Relaxed structures: R-3m RbLuO2(0001) on R-3 CrGeTe3(0001)

4 cells of RbLuO2(0001) on 1 of CrGeTe3(0001), with [11-20] along [2-1-10]; the film is strained by +2.1% and +2.1% in the plane and −1.0% along its normal. The learned potential PET-MAD placed the film on the substrate, for up to three pairs of terminations. DFT then relaxed up to 6 Å on each side of the interface, with the rest of the substrate held and the rest of the film rigid, and the same atoms of each slab alone.

The interface (8 Cr, 8 Ge, 12 Lu, 24 O, 12 Rb and 24 Te atoms), relaxed in r2SCAN+rVV10:
88
Lattice="6.8752 0 0 3.4376 5.9541 0 0 0 60.48" pbc="T T F"
Te 2.152 0.202 7.096
Te 5.625 1.763 7.096
Te 2.536 3.99 7.096
Ge 6.875 3.969 7.63
Cr 0 0 8.844
Cr 3.438 1.985 8.8
Ge 6.875 3.969 10.013
Te 4.688 0.222 10.548
Te 1.286 1.783 10.548
Te 4.339 3.949 10.548
Te 5.974 2.005 14.026
Te 9.027 4.171 14.026
Te 5.625 5.732 14.026
Ge 3.438 1.985 14.561
Cr 0 0 15.731
Cr 6.875 3.969 15.774
Ge 3.438 1.985 16.944
Te 7.777 1.964 17.479
Te 4.688 4.191 17.479
Te 8.161 5.753 17.479
Te 2.536 0.02 20.957
Te 5.59 2.186 20.957
Te 2.187 3.748 20.957
Ge 0 0 21.492
Cr 3.438 1.985 22.705
Cr 6.875 3.969 22.661
Ge 0 0 23.875
Te 8.126 2.207 24.409
Te 4.723 3.768 24.409
Te 7.777 5.934 24.409
Te 2.158 0.209 27.893
Te 5.614 1.761 27.894
Te 2.546 3.983 27.894
Ge 6.876 3.971 28.403
Cr 3.446 1.988 29.605
Cr 10.309 5.95 29.626
Ge 6.864 3.981 30.793
Te 1.27 1.785 31.31
Te 4.698 0.215 31.354
Te 4.338 3.963 31.371
Rb 2.978 1.908 34.677
Rb 6.389 1.876 34.674
O 4.683 2.939 36.592
O 8.118 2.938 36.586
O 2.963 0.078 36.68
O 6.399 0.076 36.681
Lu 2.962 4.013 37.607
Lu 6.4 4.012 37.604
Lu 1.244 1.007 37.717
Lu 4.681 1.007 37.721
O 4.681 4.956 38.75
O 2.962 2.032 38.798
O 6.401 2.032 38.798
O 8.119 4.955 38.751
Rb 2.962 0.023 40.858
Rb 6.399 0.023 40.858
Rb 4.681 3 40.858
Rb 8.118 3 40.858
O 1.242 1.015 42.962
O 4.679 1.015 42.962
O 2.961 3.992 42.962
O 6.398 3.992 42.962
Lu 2.961 2.008 44.05
Lu 6.399 2.008 44.05
Lu 4.68 4.985 44.05
Lu 8.117 4.985 44.05
O 2.961 0.023 45.138
O 6.399 0.023 45.138
O 4.68 3 45.138
O 8.118 3 45.138
Rb 1.243 1.015 47.24
Rb 4.681 1.015 47.24
Rb 2.962 3.992 47.24
Rb 6.399 3.992 47.24
O 2.958 1.989 49.282
O 6.396 1.989 49.282
O 4.678 5.016 49.322
O 8.116 5.016 49.322
Lu 4.677 3.019 50.384
Lu 8.115 3.019 50.384
Lu 2.957 0.008 50.489
Lu 6.395 0.008 50.489
O 1.241 1.083 51.549
O 4.678 1.083 51.549
O 2.959 3.946 51.463
O 6.397 3.946 51.463
Rb 2.959 2.113 53.412
Rb 6.397 2.113 53.412

The strained slab of R-3m RbLuO2(0001) alone (12 Lu, 24 O and 12 Rb atoms), relaxed in r2SCAN+rVV10:
48
Lattice="6.8752 0 0 3.4376 5.9541 0 0 0 32" pbc="T T F"
Rb 2.958 1.896 6.722
Rb 6.396 1.896 6.722
O 4.677 2.934 8.495
O 8.115 2.934 8.495
O 2.958 0.078 8.6
O 6.396 0.078 8.6
Lu 2.958 4.018 9.558
Lu 6.396 4.018 9.558
Lu 1.24 1.002 9.678
Lu 4.677 1.002 9.678
O 2.959 2.039 10.729
O 6.396 2.039 10.729
O 4.677 4.953 10.681
O 8.115 4.953 10.681
Rb 2.959 0.027 12.811
Rb 6.397 0.027 12.811
Rb 4.678 3.004 12.811
Rb 8.116 3.004 12.811
O 1.239 1.019 14.914
O 4.677 1.019 14.914
O 2.958 3.996 14.914
O 6.396 3.996 14.914
Lu 2.958 2.012 16.002
Lu 6.396 2.012 16.002
Lu 4.677 4.989 16.002
Lu 8.115 4.989 16.002
O 2.959 0.027 17.09
O 6.396 0.027 17.09
O 4.677 3.005 17.09
O 8.115 3.005 17.09
Rb 1.24 1.019 19.192
Rb 4.678 1.019 19.192
Rb 2.959 3.996 19.192
Rb 6.397 3.996 19.192
O 2.955 1.993 21.234
O 6.393 1.993 21.234
O 4.675 5.021 21.274
O 8.113 5.021 21.274
Lu 4.675 3.023 22.336
Lu 8.113 3.023 22.336
Lu 2.955 0.012 22.442
Lu 6.393 0.012 22.442
O 2.957 3.951 23.416
O 6.395 3.951 23.416
O 1.238 1.087 23.501
O 4.676 1.087 23.501
Rb 2.957 2.117 25.364
Rb 6.395 2.117 25.364
